Relaxed surfaces of Ca2Mg2As2O (I4/mmm)

Miller indices refer to the conventional cell with roughly a = 4.2 Å, c = 15.1 Å. A slab's termination, or an adsorbate's site, needn't be the most stable one. Unless it was free, the lattice is the bulk crystal's, which may come from another functional.

A (001) slab (4 As, 4 Ca, 4 Mg and 2 O atoms), relaxed in r2SCAN+rVV10:
14
Lattice="4.1963 0 0 0 4.1963 0 0 0 27.4384" pbc="T T F"
Ca 0 0 7.56
As 2.098 2.098 8.018
O 0 0 9.974
Mg 2.098 0 9.98
Mg 0 2.098 9.98
As 2.098 2.098 11.931
Ca 0 0 12.462
Ca 2.098 2.098 14.977
As 0 0 15.508
Mg 2.098 0 17.459
Mg 0 2.098 17.459
O 2.098 2.098 17.465
As 0 0 19.42
Ca 2.098 2.098 19.878

A (001) slab (6 As, 6 Ca, 6 Mg and 3 O atoms), relaxed in r2SCAN+rVV10 with the first 7 atoms held:
21
Lattice="4.1963 0 0 0 4.1963 0 0 0 34.9057" pbc="T T F"
Ca 2.098 2.098 14.977
As 0 0 15.507
Mg 2.098 0 17.453
Mg 0 2.098 17.453
O 2.098 2.098 17.453
As 0 0 19.399
Ca 2.098 2.098 19.928
Ca 0 0 7.56
As 2.098 2.098 8.018
O 0 0 9.974
Mg 2.098 0 9.98
Mg 0 2.098 9.98
As 2.098 2.098 11.931
Ca 0 0 12.462
Ca 0 0 22.444
As 2.098 2.098 22.975
O 0 0 24.932
Mg 2.098 0 24.926
Mg 0 2.098 24.926
As 2.098 2.098 26.888
Ca 0 0 27.345
